Triclinic BeAl2TeSe3 from first principles

BeAl2TeSe3 was derived from BeAl2Te4 (I-4; itself a constructed crystal) by replacing 75% of the Te by Se in an ordered pattern.

Method
Our DFT code relaxed the cell in r2SCAN, with our DFT code's soft PAW datasets, plane waves to 500 eV, Gaussian smearing of 0.02 eV. That geometry also served for the hybrid HSE06 (VASP). A copy was also relaxed with PBEsol (our DFT code).

Computing times, on virtual CPUs of a shared AMD EPYC server
Method | k-points | One run
r2SCAN (our DFT code) | 6×6×6 | 3.1 min on 1 CPU
PBEsol (our DFT code) | 6×6×6 | 1.7 min on 1 CPU
r2SCAN+rVV10 (our DFT code) | 6×6×6 | 74 s on 1 CPU
TASK (GPAW) | 6×6×6 | not given
HSE06 (VASP) | 3×3×3 | not given
One run is the wall time to compute the 7-atom cell from scratch, at fixed geometry with those k-points, plus any analysis of its bands, orbitals and charges, which differs between methods.

Spin-orbit coupling is left out of the properties listed below, though the crystal holds Te.

Properties
Property | r2SCAN | HSE06 | PBEsol
Band gap (eV) | 2.34 | 2.73 | 1.75
Formation energy (eV/atom) | −0.861 | n/a | −0.691
Volume per atom (Å³) | 24.13 | n/a | 23.46
Mean static permittivity | 8.4 | n/a | 9.3
Bulk modulus (GPa) | n/a | n/a | 46
Harmonic-mean electron mass (m_e) | 0.349 | n/a | 0.342

In r2SCAN the gap is nearly direct; the valence edge is mainly Te p and Se p.

Stability
At 0 K, r2SCAN finds no imaginary vibration at the zone centre. Its r2SCAN energy of mixing from BeAl2Te4 and BeAl2Se4 in the I-4 structure is +18 meV/atom.

Structure
data_BeAl2TeSe3
_symmetry_space_group_name_H-M 'P1'
_symmetry_Int_Tables_number 1
_cell_length_a 5.507
_cell_length_b 5.531
_cell_length_c 6.689
_cell_angle_alpha 113.08
_cell_angle_beta 113.02
_cell_angle_gamma 91.08
loop_
_atom_site_label
_atom_site_fract_x
_atom_site_fract_y
_atom_site_fract_z
Be1 0.9952 0.0149 0.0079
Al1 0.5134 0.4954 0.0064
Al2 0.7349 0.2334 0.4896
Se1 0.6344 0.1118 0.7611
Se2 0.3575 0.3657 0.2492
Te1 0.1265 0.6503 0.7369
Se3 0.8882 0.8785 0.2488